Relaxed structures: P63/mmc Pm(0001) on Fm-3m Al(111)

7 cells of Pm(0001) on 12 of Al(111), with [5-4-10] along [1-21]; the film is strained by +0.6% and +0.6% in the plane and −0.7% along its normal. The learned potential PET-MAD placed the film on the substrate, for up to three pairs of terminations. DFT then relaxed up to 6 Å on each side of the interface, with the rest of the substrate held and the rest of the film rigid, and the same atoms of each slab alone.

The interface (Al72Pm28), relaxed in r2SCAN+rVV10:
100
Lattice="0 9.7434 0 -8.4381 -4.8717 0 0 0 38.4" pbc="T T F"
Al -5.627 -1.633 7.69
Al -7.034 0.803 7.69
Al -4.221 0.803 7.69
Al -1.408 0.803 7.69
Al -5.627 3.239 7.69
Al -2.814 3.239 7.69
Al -0.002 3.239 7.69
Al -7.034 5.675 7.69
Al -4.221 5.675 7.69
Al -1.408 5.675 7.69
Al -2.814 8.11 7.69
Al -0.002 8.111 7.69
Al -8.437 -3.252 10.008
Al -7.03 -0.816 10.008
Al -4.217 -0.816 10.008
Al -8.437 1.62 10.008
Al -5.624 1.62 10.008
Al -2.811 1.62 10.008
Al -7.03 4.056 10.008
Al -4.217 4.056 10.008
Al -1.405 4.056 10.008
Al -5.624 6.492 10.008
Al -2.811 6.492 10.008
Al -1.405 8.927 10.008
Al -7.032 -2.436 12.305
Al -4.219 -2.436 12.305
Al -5.625 0 12.305
Al -2.813 0 12.305
Al 0 0 12.305
Al -7.032 2.436 12.305
Al -4.219 2.436 12.305
Al -1.406 2.436 12.305
Al -5.625 4.872 12.305
Al -2.813 4.872 12.305
Al 0 4.872 12.305
Al -1.406 7.308 12.305
Al -7.032 -4.06 14.601
Al -5.625 -1.624 14.601
Al -2.813 -1.624 14.601
Al -7.032 0.812 14.601
Al -4.219 0.812 14.601
Al -1.406 0.812 14.601
Al -5.625 3.248 14.601
Al -2.813 3.248 14.601
Al 0 3.248 14.601
Al -4.219 5.684 14.601
Al -1.406 5.684 14.601
Al 0 8.12 14.601
Al -7.045 -0.769 16.801
Al -0.07 1.612 16.841
Al -1.454 4.081 16.888
Al -5.601 6.458 16.854
Al -4.238 -0.809 16.973
Al -1.445 -0.797 17.043
Al -2.877 1.642 16.983
Al -5.648 1.658 16.965
Al -7.056 4.08 17.007
Al -4.246 4.065 17.026
Al -2.818 6.5 17.028
Al -0.016 6.561 16.954
Al -7.074 -2.431 18.87
Al -8.392 -0.008 19.045
Al -5.679 -0.128 19.213
Al -1.374 2.574 19.181
Al -4.319 7.229 19.319
Al -2.921 -0.012 19.403
Al -0.141 0.173 19.379
Al -7.019 2.358 19.377
Al -4.185 2.475 19.437
Al -5.806 4.893 19.39
Al -2.768 4.948 19.366
Al -1.366 7.352 19.451
Pm -6.717 -2.546 21.771
Pm -0.698 5.207 21.929
Pm -5.457 1.043 22.001
Pm -1.969 1.652 21.994
Pm -7.881 3.73 22.059
Pm -4.303 4.443 22.052
Pm -3.074 7.924 22.066
Pm -7.119 -0.453 24.845
Pm -8.316 -3.9 24.867
Pm -3.51 0.268 24.949
Pm -2.299 3.755 24.904
Pm -4.739 6.507 24.908
Pm -1.09 7.216 24.937
Pm -5.909 3.027 24.963
Pm -5.237 -1.142 27.852
Pm -1.621 -0.446 27.852
Pm -7.648 1.642 27.852
Pm -4.031 2.338 27.852
Pm -0.415 3.034 27.852
Pm -6.442 5.122 27.852
Pm -2.826 5.818 27.852
Pm -7.237 -0.434 30.676
Pm -3.62 0.262 30.676
Pm -0.004 0.958 30.676
Pm -6.031 3.046 30.676
Pm -2.415 3.742 30.676
Pm -4.826 6.526 30.676
Pm -1.209 7.222 30.676

The strained slab of P63/mmc Pm(0001) alone (Pm28), relaxed in r2SCAN+rVV10:
28
Lattice="0 9.7434 0 -8.4381 -4.8717 0 0 0 22.4" pbc="T T F"
Pm -7.444 3.737 7.125
Pm -6.251 -2.505 7.236
Pm -1.472 1.638 7.179
Pm -5.049 0.969 7.286
Pm -3.862 4.479 7.272
Pm -0.194 5.119 7.274
Pm -2.616 7.932 7.285
Pm -7.886 -3.953 9.935
Pm -6.668 -0.46 10.019
Pm -3.057 0.212 10.019
Pm -5.459 3.023 9.995
Pm -1.843 3.698 9.972
Pm -4.253 6.49 10.007
Pm -0.64 7.179 9.983
Pm -8.265 -1.854 12.969
Pm -4.649 -1.158 12.969
Pm -1.032 -0.462 12.969
Pm -7.06 1.626 12.969
Pm -3.443 2.322 12.969
Pm -5.854 5.106 12.969
Pm -2.238 5.802 12.969
Pm -7.854 -3.93 15.793
Pm -6.648 -0.45 15.793
Pm -3.032 0.246 15.793
Pm -5.443 3.03 15.793
Pm -1.827 3.725 15.793
Pm -4.237 6.509 15.793
Pm -0.621 7.205 15.793
